Relaxed structures from a DFT study of an adlayer of Me-amd on Cu(111)

They can include metastable forms and reference structures, such as a clean host or a free molecule. Learned potentials proposed many of the starting structures, and made any amorphous part.

A slab (C16Cu100H36N8), relaxed in rev-vdW-DF2 with the first 50 atoms held:
160
Lattice="12.7551 0 0 -6.3776 11.0463 0 0 0 25" pbc="T T F"
Cu 1.275 0.736 6
Cu 3.826 0.736 6
Cu 6.378 0.736 6
Cu 8.929 0.736 6
Cu 11.48 0.736 6
Cu 0 2.946 6
Cu 2.551 2.946 6
Cu 5.102 2.946 6
Cu 7.653 2.946 6
Cu 10.204 2.946 6
Cu -1.276 5.155 6
Cu 1.275 5.155 6
Cu 3.826 5.155 6
Cu 6.378 5.155 6
Cu 8.929 5.155 6
Cu -2.551 7.364 6
Cu 0 7.364 6
Cu 2.551 7.364 6
Cu 5.102 7.364 6
Cu 7.653 7.364 6
Cu -3.827 9.573 6
Cu -1.276 9.573 6
Cu 1.275 9.573 6
Cu 3.826 9.573 6
Cu 6.378 9.573 6
Cu 0 0 8.083
Cu 2.551 0 8.083
Cu 5.102 0 8.083
Cu 7.653 0 8.083
Cu 10.204 0 8.083
Cu -1.276 2.209 8.083
Cu 1.276 2.209 8.083
Cu 3.826 2.209 8.083
Cu 6.378 2.209 8.083
Cu 8.929 2.209 8.083
Cu -2.551 4.418 8.083
Cu 0 4.418 8.083
Cu 2.551 4.418 8.083
Cu 5.102 4.418 8.083
Cu 7.653 4.418 8.083
Cu -3.827 6.628 8.083
Cu -1.276 6.628 8.083
Cu 1.275 6.628 8.083
Cu 3.826 6.628 8.083
Cu 6.378 6.628 8.083
Cu -5.102 8.837 8.083
Cu -2.551 8.837 8.083
Cu 0 8.837 8.083
Cu 2.551 8.837 8.083
Cu 5.102 8.837 8.083
Cu 5.074 1.451 10.144
Cu -1.29 3.681 10.109
Cu 1.267 3.68 10.115
Cu -2.581 5.885 10.148
Cu -0.002 5.902 10.103
Cu 2.566 5.891 10.15
Cu -3.84 8.108 10.118
Cu -1.274 8.108 10.103
Cu 5.09 10.309 10.127
Cu 2.553 1.441 10.194
Cu 0.022 1.462 10.164
Cu 7.673 1.515 10.212
Cu 10.168 1.469 10.16
Cu 3.805 3.718 10.151
Cu 6.37 3.688 10.16
Cu 8.902 3.708 10.189
Cu 7.634 5.873 10.19
Cu 1.289 8.137 10.16
Cu 3.845 8.087 10.165
Cu 6.345 8.077 10.165
Cu -5.101 10.333 10.159
Cu -2.551 10.33 10.157
Cu 0.033 10.305 10.157
Cu 2.53 10.338 10.203
Cu 5.101 5.88 10.265
Cu 6.368 0.738 12.135
Cu 11.448 0.737 12.143
Cu 2.483 2.945 12.137
Cu 5.013 2.906 12.094
Cu 1.23 5.16 12.15
Cu -0.02 7.344 12.14
Cu -2.521 7.421 12.133
Cu 2.538 7.354 12.146
Cu -1.254 9.553 12.145
Cu 6.379 9.594 12.148
Cu -0.036 2.977 12.158
Cu 10.225 2.978 12.151
Cu -1.247 5.164 12.157
Cu 7.672 7.388 12.16
Cu -3.829 9.55 12.172
Cu 3.852 9.569 12.17
Cu 7.62 2.987 12.32
Cu 6.367 5.11 12.326
Cu 9 5.22 12.296
Cu 1.236 0.746 12.36
Cu 3.814 0.698 12.367
Cu 8.923 0.765 12.387
Cu 3.765 5.142 12.362
Cu 5.119 7.36 12.373
Cu 1.285 9.558 12.36
N 7.011 3.967 14.119
H 5.3 2.727 14.158
N 3.647 0.44 14.336
N 1.367 0.851 14.335
N 8.865 5.343 14.261
N 3.599 5.393 14.325
N 5.009 7.237 14.349
N 1.53 9.539 14.331
H 5.706 0.079 14.447
N 8.845 0.616 14.367
H -0.6 1.536 14.394
H 2.482 3.621 14.414
H -2.252 6.636 14.391
H 0.942 7.53 14.354
H 9.792 2.479 14.493
H 6.466 8.733 14.469
C 6.002 3.213 14.862
C 7.885 4.693 14.861
C 2.49 0.558 14.992
C 4.222 6.37 14.991
C 2.002 10.586 15.009
C 0.158 1.149 15.091
C 2.742 4.473 15.065
C -2.976 6.144 15.061
C 5.722 8.246 15.121
C 1.091 8.359 15.067
C -1.565 11.035 15.083
C 9.386 1.707 15.166
H 1.785 4.938 15.376
H -1.644 9.968 15.374
H 6.452 2.397 15.457
H 5.388 3.849 15.518
H 5.051 9.046 15.496
H 12.477 0.256 15.579
H -3.495 6.939 15.63
H 0.123 8.513 15.584
H 10.205 1.38 15.833
H 8.619 2.197 15.793
H -2.392 5.53 15.773
H 1.832 8.018 15.809
H 0.315 1.929 15.862
H 4.995 0.579 16
H 3.231 4.052 15.964
H 6.271 7.822 15.983
C 7.758 4.8 16.364
C 2.474 0.338 16.49
C 4.043 6.489 16.493
C 2.018 10.575 16.525
H 7.478 5.83 16.642
H -3.404 10.436 16.738
H 7.017 4.118 16.789
H 8.727 4.597 16.844
H 3.059 6.127 16.81
H 4.15 7.527 16.829
H 1.459 0.305 16.897
H 8.095 0.506 16.925
H 1.348 9.817 16.941
H 3.036 10.374 16.901
H 3.026 1.138 17.011
H 4.802 5.89 17.025

A slab (C16Cu100H36N8), relaxed in rev-vdW-DF2 with the first 50 atoms held:
160
Lattice="12.7551 0 0 -6.3776 11.0463 0 0 0 25" pbc="T T F"
Cu 1.275 0.736 6
Cu 3.826 0.736 6
Cu 6.378 0.736 6
Cu 8.929 0.736 6
Cu 11.48 0.736 6
Cu 0 2.946 6
Cu 2.551 2.946 6
Cu 5.102 2.946 6
Cu 7.653 2.946 6
Cu 10.204 2.946 6
Cu -1.276 5.155 6
Cu 1.275 5.155 6
Cu 3.826 5.155 6
Cu 6.378 5.155 6
Cu 8.929 5.155 6
Cu -2.551 7.364 6
Cu 0 7.364 6
Cu 2.551 7.364 6
Cu 5.102 7.364 6
Cu 7.653 7.364 6
Cu -3.827 9.573 6
Cu -1.276 9.573 6
Cu 1.275 9.573 6
Cu 3.826 9.573 6
Cu 6.378 9.573 6
Cu 0 0 8.083
Cu 2.551 0 8.083
Cu 5.102 0 8.083
Cu 7.653 0 8.083
Cu 10.204 0 8.083
Cu -1.276 2.209 8.083
Cu 1.276 2.209 8.083
Cu 3.826 2.209 8.083
Cu 6.378 2.209 8.083
Cu 8.929 2.209 8.083
Cu -2.551 4.418 8.083
Cu 0 4.418 8.083
Cu 2.551 4.418 8.083
Cu 5.102 4.418 8.083
Cu 7.653 4.418 8.083
Cu -3.827 6.628 8.083
Cu -1.276 6.628 8.083
Cu 1.275 6.628 8.083
Cu 3.826 6.628 8.083
Cu 6.378 6.628 8.083
Cu -5.102 8.837 8.083
Cu -2.551 8.837 8.083
Cu 0 8.837 8.083
Cu 2.551 8.837 8.083
Cu 5.102 8.837 8.083
Cu 5.075 1.451 10.144
Cu -1.29 3.679 10.109
Cu 1.267 3.68 10.116
Cu -2.581 5.884 10.148
Cu -0.002 5.901 10.102
Cu -3.84 8.108 10.117
Cu -1.274 8.108 10.103
Cu 5.091 10.309 10.126
Cu 2.554 1.441 10.194
Cu 0.023 1.461 10.164
Cu 7.673 1.515 10.212
Cu 10.168 1.468 10.161
Cu 3.805 3.718 10.152
Cu 6.371 3.688 10.16
Cu 8.902 3.707 10.189
Cu 2.566 5.891 10.151
Cu 7.634 5.873 10.19
Cu 1.289 8.136 10.161
Cu 3.845 8.086 10.166
Cu 6.346 8.077 10.165
Cu -5.1 10.333 10.159
Cu -2.551 10.33 10.156
Cu 0.034 10.305 10.156
Cu 2.53 10.337 10.203
Cu 5.101 5.88 10.264
Cu 6.37 0.736 12.135
Cu 11.449 0.736 12.145
Cu 2.483 2.945 12.137
Cu 5.013 2.906 12.095
Cu 1.23 5.16 12.15
Cu -0.021 7.341 12.137
Cu -2.522 7.419 12.134
Cu 2.537 7.355 12.149
Cu -1.255 9.552 12.143
Cu 6.38 9.594 12.148
Cu -0.036 2.976 12.158
Cu 10.225 2.975 12.152
Cu -1.248 5.162 12.156
Cu 7.674 7.387 12.159
Cu -3.828 9.549 12.172
Cu 3.854 9.567 12.169
Cu 7.62 2.987 12.32
Cu 6.366 5.109 12.326
Cu 9 5.218 12.296
Cu 1.238 0.746 12.36
Cu 3.817 0.698 12.366
Cu 8.922 0.762 12.388
Cu 3.765 5.143 12.363
Cu 5.121 7.36 12.373
Cu 1.284 9.556 12.361
N 7.014 3.959 14.12
H 5.323 2.693 14.157
N 3.655 0.439 14.335
N 1.376 0.856 14.335
N 8.87 5.331 14.262
N 3.6 5.396 14.328
N 5.024 7.231 14.348
H 0.705 7.601 14.345
N 1.519 9.529 14.334
H 5.715 0.081 14.447
N 8.85 0.6 14.367
H -0.581 1.567 14.399
H 2.459 3.641 14.409
H -2.207 6.57 14.4
H 9.696 2.511 14.5
H 6.493 8.714 14.471
C 6.007 3.201 14.863
C 7.884 4.69 14.861
C 2.498 0.556 14.99
C 4.232 6.369 14.992
C 2.03 10.56 15.01
C 0.17 1.158 15.092
C 2.736 4.482 15.066
C -2.968 6.13 15.062
C 5.744 8.233 15.121
C 1.05 8.36 15.068
C -1.557 11.028 15.079
C 9.376 1.696 15.169
H 1.789 4.958 15.39
H -1.635 9.958 15.358
H 6.462 2.403 15.478
H 5.373 3.838 15.499
H 5.079 9.037 15.498
H 12.474 0.261 15.562
H -3.478 6.964 15.582
H 1.845 7.885 15.671
H 0.193 8.584 15.732
H 10.253 1.4 15.774
H -2.434 5.524 15.819
H 0.335 1.92 15.877
H 8.622 2.114 15.861
H 4.998 0.564 16.003
H 3.227 4.043 15.955
H 6.288 7.803 15.984
C 7.755 4.805 16.363
C 2.479 0.325 16.487
C 4.064 6.497 16.494
C 2.112 10.537 16.522
H 7.594 5.859 16.644
H -3.388 10.428 16.731
H 6.939 4.209 16.779
H 8.691 4.491 16.849
H 3.114 6.073 16.836
H 4.102 7.548 16.809
H 1.463 0.276 16.889
H 7.916 0.328 16.95
H 3.155 10.668 16.853
H 3.018 1.128 17.016
H 4.875 5.968 17.024
H 1.73 9.609 16.955

A slab (C20Cu100H45N10), relaxed in rev-vdW-DF2 with the first 50 atoms held:
175
Lattice="12.7551 0 0 -6.3776 11.0463 0 0 0 25" pbc="T T F"
Cu 1.275 0.736 6
Cu 3.826 0.736 6
Cu 6.378 0.736 6
Cu 8.929 0.736 6
Cu 11.48 0.736 6
Cu 0 2.946 6
Cu 2.551 2.946 6
Cu 5.102 2.946 6
Cu 7.653 2.946 6
Cu 10.204 2.946 6
Cu -1.276 5.155 6
Cu 1.275 5.155 6
Cu 3.826 5.155 6
Cu 6.378 5.155 6
Cu 8.929 5.155 6
Cu -2.551 7.364 6
Cu 0 7.364 6
Cu 2.551 7.364 6
Cu 5.102 7.364 6
Cu 7.653 7.364 6
Cu -3.827 9.573 6
Cu -1.276 9.573 6
Cu 1.275 9.573 6
Cu 3.826 9.573 6
Cu 6.378 9.573 6
Cu 0 0 8.083
Cu 2.551 0 8.083
Cu 5.102 0 8.083
Cu 7.653 0 8.083
Cu 10.204 0 8.083
Cu -1.276 2.209 8.083
Cu 1.276 2.209 8.083
Cu 3.826 2.209 8.083
Cu 6.378 2.209 8.083
Cu 8.929 2.209 8.083
Cu -2.551 4.418 8.083
Cu 0 4.418 8.083
Cu 2.551 4.418 8.083
Cu 5.102 4.418 8.083
Cu 7.653 4.418 8.083
Cu -3.827 6.628 8.083
Cu -1.276 6.628 8.083
Cu 1.275 6.628 8.083
Cu 3.826 6.628 8.083
Cu 6.378 6.628 8.083
Cu -5.102 8.837 8.083
Cu -2.551 8.837 8.083
Cu 0 8.837 8.083
Cu 2.551 8.837 8.083
Cu 5.102 8.837 8.083
Cu 2.524 1.468 10.116
Cu 5.076 1.51 10.147
Cu 7.627 1.486 10.087
Cu 10.208 1.486 10.136
Cu 1.245 3.675 10.137
Cu 3.834 3.685 10.134
Cu -0.028 5.884 10.119
Cu 2.553 5.936 10.139
Cu 5.129 5.892 10.141
Cu -1.304 8.079 10.13
Cu 3.813 8.095 10.135
Cu -2.589 10.296 10.139
Cu 0.018 10.291 10.144
Cu 2.533 10.301 10.118
Cu -0.026 1.494 10.181
Cu -1.284 3.696 10.237
Cu 6.339 3.705 10.19
Cu 8.948 3.681 10.201
Cu 7.652 5.847 10.22
Cu -2.585 5.881 10.2
Cu -3.803 8.101 10.215
Cu 1.309 8.124 10.167
Cu 6.386 8.132 10.153
Cu -5.105 10.284 10.206
Cu 5.137 10.336 10.2
Cu 3.788 0.721 12.13
Cu 6.31 0.736 12.124
Cu 8.826 0.714 12.058
Cu 7.595 2.885 12.127
Cu 2.565 2.951 12.121
Cu 1.294 5.185 12.108
Cu 3.803 5.16 12.12
Cu 0.033 7.391 12.062
Cu 5.081 7.392 12.116
Cu -1.295 9.568 12.106
Cu 3.787 9.582 12.105
Cu 1.274 0.77 12.164
Cu 7.646 7.36 12.152
Cu 11.416 0.752 12.267
Cu 10.202 2.892 12.299
Cu 0.053 2.998 12.316
Cu -1.246 5.2 12.271
Cu 6.311 5.166 12.344
Cu -2.551 7.32 12.33
Cu 5.065 2.932 12.376
Cu 8.882 5.058 12.351
Cu 2.56 7.376 12.379
Cu -3.834 9.569 12.372
Cu 1.24 9.593 12.372
Cu 6.348 9.595 12.374
H 8.702 1.298 14.149
N 10.762 1.686 14.085
N -1.768 6.296 14.072
H -0.175 7.666 14.065
N -0.002 2.823 14.289
N 9.231 4.818 14.318
N 6.004 5.226 14.311
H 6.505 7.248 14.291
N 5.013 3.137 14.356
N 2.483 7.504 14.368
H 4.415 9.312 14.441
H -1.899 9.484 14.432
N 1.324 9.51 14.37
N -3.972 9.623 14.352
N 6.469 9.629 14.364
H 6.432 0.113 14.455
H 4.038 1.296 14.47
H 1.855 3.752 14.469
H 3.304 5.59 14.462
H 7.832 3.283 14.552
H 3.314 10.97 14.644
C 9.622 1.014 14.697
C -0.64 6.932 14.743
C -0.992 2.155 14.861
C -2.544 5.515 14.859
C 5.471 4.216 14.997
H 0.137 6.204 15.032
C 6.502 6.402 14.997
C 1.938 8.524 15.03
C -5.126 9.645 15.018
C 4.483 2.041 15.15
C 1.102 3.275 15.114
C 3.001 6.394 15.148
C 5.246 9.501 15.137
C -2.747 9.57 15.126
C 8.508 3.89 15.17
C 0.586 10.491 15.15
H 7.546 6.289 15.346
H 1.597 2.441 15.645
H -0.936 7.508 15.638
H 9.439 1.299 15.744
H 5.266 1.529 15.742
H 9.194 3.213 15.695
H 3.889 6.666 15.746
H 5.008 10.406 15.719
H -2.579 10.475 15.74
H 7.601 0.079 15.793
H 2.246 5.978 15.844
H -2.715 8.696 15.804
H 5.268 8.65 15.84
H -0.17 10.023 15.808
H 3.691 2.357 15.853
H 0.792 4.02 15.874
H 7.901 4.4 15.935
H 5.884 6.707 15.857
C -2.263 5.479 16.346
C -0.928 1.921 16.355
C 5.366 4.241 16.509
H -1.215 5.209 16.543
C 1.992 8.553 16.544
C -5.09 9.654 16.534
H -0.009 1.363 16.596
H 10.98 1.357 16.752
H 4.309 4.263 16.823
H -2.415 6.482 16.778
H -0.865 2.877 16.896
H 5.805 3.327 16.936
H 9.846 4.781 16.883
H 2.895 8.057 16.921
H -4.78 8.666 16.917
H 1.98 9.581 16.927
H -4.354 10.383 16.902
H 5.873 5.1 16.958
H 1.123 8.029 16.98
H 6.693 9.894 16.976

A slab (C20Cu100H45N10), relaxed in rev-vdW-DF2 with the first 50 atoms held:
175
Lattice="12.7551 0 0 -6.3776 11.0463 0 0 0 25" pbc="T T F"
Cu 1.275 0.736 6
Cu 3.826 0.736 6
Cu 6.378 0.736 6
Cu 8.929 0.736 6
Cu 11.48 0.736 6
Cu 0 2.946 6
Cu 2.551 2.946 6
Cu 5.102 2.946 6
Cu 7.653 2.946 6
Cu 10.204 2.946 6
Cu -1.276 5.155 6
Cu 1.275 5.155 6
Cu 3.826 5.155 6
Cu 6.378 5.155 6
Cu 8.929 5.155 6
Cu -2.551 7.364 6
Cu 0 7.364 6
Cu 2.551 7.364 6
Cu 5.102 7.364 6
Cu 7.653 7.364 6
Cu -3.827 9.573 6
Cu -1.276 9.573 6
Cu 1.275 9.573 6
Cu 3.826 9.573 6
Cu 6.378 9.573 6
Cu 0 0 8.083
Cu 2.551 0 8.083
Cu 5.102 0 8.083
Cu 7.653 0 8.083
Cu 10.204 0 8.083
Cu -1.276 2.209 8.083
Cu 1.276 2.209 8.083
Cu 3.826 2.209 8.083
Cu 6.378 2.209 8.083
Cu 8.929 2.209 8.083
Cu -2.551 4.418 8.083
Cu 0 4.418 8.083
Cu 2.551 4.418 8.083
Cu 5.102 4.418 8.083
Cu 7.653 4.418 8.083
Cu -3.827 6.628 8.083
Cu -1.276 6.628 8.083
Cu 1.275 6.628 8.083
Cu 3.826 6.628 8.083
Cu 6.378 6.628 8.083
Cu -5.102 8.837 8.083
Cu -2.551 8.837 8.083
Cu 0 8.837 8.083
Cu 2.551 8.837 8.083
Cu 5.102 8.837 8.083
Cu 10.229 1.443 10.139
Cu 5.118 1.486 10.147
Cu -1.292 3.709 10.134
Cu 1.272 3.719 10.148
Cu 7.673 5.895 10.142
Cu -3.805 8.1 10.144
Cu 1.282 8.071 10.139
Cu 6.346 8.09 10.145
Cu -5.105 10.34 10.133
Cu -2.555 10.326 10.106
Cu 2.546 10.303 10.1
Cu 5.098 10.321 10.145
Cu -0.003 10.353 10.131
Cu -0.009 1.44 10.189
Cu 2.51 1.476 10.154
Cu 7.626 1.504 10.187
Cu 3.832 3.728 10.158
Cu 6.383 3.69 10.151
Cu 8.894 3.678 10.171
Cu -2.543 5.907 10.173
Cu -0.01 5.873 10.228
Cu 5.076 5.909 10.18
Cu -1.282 8.085 10.153
Cu 3.806 8.053 10.216
Cu 2.544 5.883 10.282
Cu 8.91 0.717 12.128
Cu 3.838 0.758 12.135
Cu -0.017 2.939 12.104
Cu 10.187 2.87 12.084
Cu 2.556 2.961 12.129
Cu 6.42 5.196 12.131
Cu 7.679 7.391 12.142
Cu -3.831 9.632 12.127
Cu -1.293 9.614 12.112
Cu 1.261 9.606 12.092
Cu 3.813 9.596 12.127
Cu 6.406 9.604 12.111
Cu 5.094 2.955 12.152
Cu 8.949 5.159 12.218
Cu -0.027 7.421 12.192
Cu -1.333 5.152 12.307
Cu -2.557 7.441 12.314
Cu 5.136 7.424 12.329
Cu 6.369 0.735 12.354
Cu 11.474 0.707 12.396
Cu 1.292 0.769 12.395
Cu 7.621 2.969 12.362
Cu 1.229 5.127 12.37
Cu 3.897 5.174 12.373
Cu 2.485 7.394 12.351
N -2.386 4.998 14.109
H -1.632 3.04 14.225
N 6.484 0.806 14.334
N 7.169 3.019 14.328
N 4.286 5.239 14.336
N 1.112 5.293 14.343
N -2.627 7.281 14.29
N 5.337 7.301 14.293
N 1.889 7.469 14.258
H 6.429 9.088 14.323
H 2.319 9.513 14.298
N 11.599 0.634 14.395
N 1.163 0.747 14.383
H 3.185 3.476 14.438
H 7.481 5.091 14.399
H -0.412 9.833 14.449
H 9.509 0.635 14.479
H 3.239 0.963 14.475
H 9.383 3.157 14.516
H 0.425 3.328 14.471
H -2.884 9.335 14.455
C 10.344 3.661 14.693
C -2.559 6.093 14.875
C 0.007 0.664 15.049
C 6.791 1.921 14.993
C 4.853 6.259 14.976
C 1.426 6.429 14.957
C 6.042 8.336 15.03
C 2.309 8.651 14.986
C 3.854 4.069 15.079
C 0.622 4.18 15.139
C 7.313 4.25 15.094
C -2.835 8.456 15.113
C -0.361 10.716 15.106
C 10.366 0.557 15.168
C 2.388 0.836 15.164
H 4.697 3.408 15.355
H 3.339 8.54 15.37
H -1.373 10.886 15.516
H 6.914 7.938 15.586
H -0.307 4.419 15.675
H 6.414 4.473 15.678
H -3.783 8.417 15.684
H 3.887 10.646 15.712
H 10.544 3.627 15.777
H 8.165 4.226 15.794
H -2.014 8.623 15.837
H 1.65 8.914 15.829
H 5.401 8.874 15.756
H -3.798 10.974 15.766
H 10.266 1.373 15.907
H 2.393 1.699 15.857
H 1.357 3.829 15.886
H 3.292 4.311 15.997
H 0.302 10.462 15.952
C -2.683 6.042 16.382
C 6.722 1.905 16.508
C 4.977 6.293 16.488
C 1.252 6.576 16.457
C 0.05 0.615 16.563
H -3.663 6.44 16.693
H 0.471 7.324 16.675
H -2.58 5.039 16.804
H 6.032 6.382 16.789
H -1.921 6.687 16.844
H 7.431 1.159 16.902
H 5.721 1.603 16.855
H 0.965 5.64 16.942
H 2.176 6.937 16.929
H 4.466 7.183 16.89
H -5.593 10.917 16.905
H 11.837 0.367 17.007
H 0.373 1.589 16.968
H 6.965 2.87 16.959
H 4.56 5.408 16.977

A slab (C20Cu100H45N10), relaxed in rev-vdW-DF2 with the first 50 atoms held:
175
Lattice="12.7551 0 0 -6.3776 11.0463 0 0 0 25" pbc="T T F"
Cu 1.275 0.736 6
Cu 3.826 0.736 6
Cu 6.378 0.736 6
Cu 8.929 0.736 6
Cu 11.48 0.736 6
Cu 0 2.946 6
Cu 2.551 2.946 6
Cu 5.102 2.946 6
Cu 7.653 2.946 6
Cu 10.204 2.946 6
Cu -1.276 5.155 6
Cu 1.275 5.155 6
Cu 3.826 5.155 6
Cu 6.378 5.155 6
Cu 8.929 5.155 6
Cu -2.551 7.364 6
Cu 0 7.364 6
Cu 2.551 7.364 6
Cu 5.102 7.364 6
Cu 7.653 7.364 6
Cu -3.827 9.573 6
Cu -1.276 9.573 6
Cu 1.275 9.573 6
Cu 3.826 9.573 6
Cu 6.378 9.573 6
Cu 0 0 8.083
Cu 2.551 0 8.083
Cu 5.102 0 8.083
Cu 7.653 0 8.083
Cu 10.204 0 8.083
Cu -1.276 2.209 8.083
Cu 1.276 2.209 8.083
Cu 3.826 2.209 8.083
Cu 6.378 2.209 8.083
Cu 8.929 2.209 8.083
Cu -2.551 4.418 8.083
Cu 0 4.418 8.083
Cu 2.551 4.418 8.083
Cu 5.102 4.418 8.083
Cu 7.653 4.418 8.083
Cu -3.827 6.628 8.083
Cu -1.276 6.628 8.083
Cu 1.275 6.628 8.083
Cu 3.826 6.628 8.083
Cu 6.378 6.628 8.083
Cu -5.102 8.837 8.083
Cu -2.551 8.837 8.083
Cu 0 8.837 8.083
Cu 2.551 8.837 8.083
Cu 5.102 8.837 8.083
Cu 2.519 1.466 10.116
Cu 5.089 1.494 10.126
Cu 7.635 1.516 10.142
Cu 10.21 1.458 10.13
Cu -1.267 3.667 10.143
Cu 1.244 3.675 10.142
Cu 3.848 3.67 10.142
Cu -2.561 5.917 10.14
Cu -0.001 5.898 10.11
Cu 5.112 5.895 10.111
Cu 7.651 5.926 10.149
Cu -1.302 8.086 10.147
Cu 3.817 8.093 10.14
Cu -2.591 10.29 10.136
Cu 0.02 10.293 10.149
Cu 2.525 10.302 10.133
Cu -0.026 1.477 10.211
Cu 6.37 3.667 10.187
Cu 8.901 3.676 10.159
Cu 2.553 5.929 10.152
Cu 1.304 8.125 10.192
Cu 6.415 8.125 10.23
Cu -5.118 10.297 10.205
Cu 5.132 10.327 10.217
Cu -3.831 8.111 10.283
Cu 6.332 0.747 12.121
Cu 8.847 0.729 12.087
Cu 3.816 0.761 12.097
Cu 2.545 2.958 12.118
Cu 10.198 2.952 12.137
Cu -1.263 5.14 12.134
Cu 3.829 5.139 12.135
Cu 8.945 5.149 12.131
Cu 1.284 5.169 12.129
Cu 6.346 5.168 12.137
Cu 0.013 7.34 12.115
Cu 5.068 7.341 12.137
Cu -1.293 9.58 12.114
Cu 3.767 9.555 12.112
Cu 1.28 0.776 12.202
Cu 11.402 0.771 12.323
Cu 0.021 2.972 12.346
Cu -2.493 7.354 12.338
Cu -3.859 9.626 12.341
Cu 5.078 2.941 12.36
Cu 7.643 2.974 12.359
Cu 2.546 7.347 12.397
Cu 7.681 7.298 12.392
Cu 1.223 9.569 12.39
Cu 6.311 9.564 12.38
N 10.934 1.357 14.195
N 5.229 2.837 14.338
N -0.085 2.867 14.323
N 7.505 3.27 14.334
N 7.965 6.88 14.336
N -2.483 7.095 14.295
H -0.391 7.149 14.331
N -4.071 10.149 14.25
H -2.089 10.808 14.278
H 8.827 1.328 14.36
H 9.519 3.843 14.4
N 2.44 7.451 14.385
N 1.22 9.427 14.387
N 6.428 9.651 14.36
H 3.224 10.791 14.422
H 6.559 0.196 14.464
H 3.208 2.324 14.459
H 1.474 4.232 14.466
H 3.605 5.72 14.48
H 5.886 6.846 14.452
H 4.417 9.132 14.521
C 9.715 0.786 14.738
C -1.021 2.137 14.928
C 6.36 3.084 14.998
C -3.621 6.926 14.975
C -1.232 7.031 15.031
C 1.812 8.428 15.046
C -5.191 9.979 14.963
C -2.839 10.398 14.974
C 4.007 2.708 15.113
C 0.791 3.688 15.135
C 8.677 3.681 15.095
C 6.752 6.601 15.084
C 3.11 6.424 15.169
C 5.244 9.445 15.175
C 0.548 10.467 15.157
H 6.658 5.535 15.353
H -2.417 9.462 15.382
H 3.669 3.682 15.513
H -1.091 6.058 15.542
H 8.506 4.624 15.628
H 0.241 4.443 15.73
H -0.326 10.083 15.714
H 4.936 10.354 15.711
H 3.431 0.073 15.8
H 9.649 0.803 15.839
H 8.998 2.932 15.837
H 1.412 3.098 15.836
H 2.412 5.84 15.798
H 3.892 6.835 15.837
H -1.131 7.827 15.795
H 5.372 8.646 15.926
H 1.213 10.968 15.882
H 4.102 2.013 15.966
H 6.659 7.197 16.008
C -1.12 2.221 16.437
C 6.317 3.127 16.514
C -3.524 6.803 16.484
C -5.135 10.189 16.464
C 1.8 8.377 16.56
H 1.483 0.195 16.686
H -1.48 3.215 16.751
H -2.87 5.963 16.764
H 10.974 1.466 16.872
H -0.124 2.09 16.883
H 6.06 2.13 16.909
H 5.537 3.82 16.865
H 1.46 7.391 16.911
H -3.059 7.707 16.908
H -4.342 9.58 16.92
H 7.268 3.43 16.959
H 8.262 6.655 16.971
H 2.821 8.518 16.953
H 1.156 9.138 17.008
H 6.676 9.949 16.96
